Relaxed crystal structures

Tl4BrCl3 (Pmmm), relaxed in r2SCAN+rVV10:
{"group": "Pmmm", "cell": {"a": 3.839, "b": 5.429, "c": 10.822}, "sites": [["Tl", "1a", 0, 0, 0], ["Tl", "1c", 0, 0, 0.5], ["Tl", "2r", 0, 0.5, 0.2575], ["Br", "1f", 0.5, 0.5, 0], ["Cl", "1h", 0.5, 0.5, 0.5], ["Cl", "2s", 0.5, 0, 0.2532]]}

TlI (P63/mmc), relaxed in r2SCAN+rVV10:
{"group": "P6_3/mmc", "cell": {"a": 4.762, "c": 8.547}, "sites": [["Tl", "2a", 0, 0, 0], ["I", "2c", "1/3", "2/3", 0.25]]}

Cs2Tl3I7 (P4/mmm), relaxed in r2SCAN+rVV10:
{"group": "P4/mmm", "cell": {"a": 4.375, "c": 26.914}, "sites": [["Tl", "1a", 0, 0, 0], ["Tl", "2g", 0, 0, 0.1513], ["Cs", "2g", 0, 0, 0.3125], ["I", "2h", 0.5, 0.5, 0.0757], ["I", "2h", 0.5, 0.5, 0.2267], ["I", "2h", 0.5, 0.5, 0.3919], ["I", "1d", 0.5, 0.5, 0.5]]}

CsTl4Sr2I9 (Cm), relaxed in r2SCAN+rVV10:
{"group": "Cm", "cell": {"a": 15.649, "b": 4.79, "c": 18.778, "beta": 98.2}, "sites": [["Cs", "2a", 0.7828, 0, 0.1635], ["Sr", "2a", 0.0112, 0, -0.0005], ["Sr", "2a", 0.063, 0, 0.3351], ["Tl", "2a", 0.3565, 0, 0.4691], ["Tl", "2a", 0.6759, 0, 0.5809], ["Tl", "2a", 0.9783, 0, 0.6881], ["Tl", "2a", 0.2481, 0, 0.855], ["I", "2a", 0.0953, 0, 0.1704], ["I", "2a", 0.3796, 0, 0.0369], ["I", "2a", 0.6461, 0, 0.972], ["I", "2a", 0.9023, 0, 0.8414], ["I", "2a", 0.4201, 0, 0.2971], ["I", "2a", 0.707, 0, 0.3747], ["I", "2a", 0.0138, 0, 0.4988], ["I", "2a", 0.3168, 0, 0.6417], ["I", "2a", 0.626, 0, 0.7422]]}

TlI (I4/m), relaxed in r2SCAN+rVV10:
{"group": "I4/m", "cell": {"a": 12.176, "c": 4.729}, "sites": [["Tl", "8h", 0.1841, 0.0981, 0], ["I", "8h", 0.5837, 0.7837, 0]]}
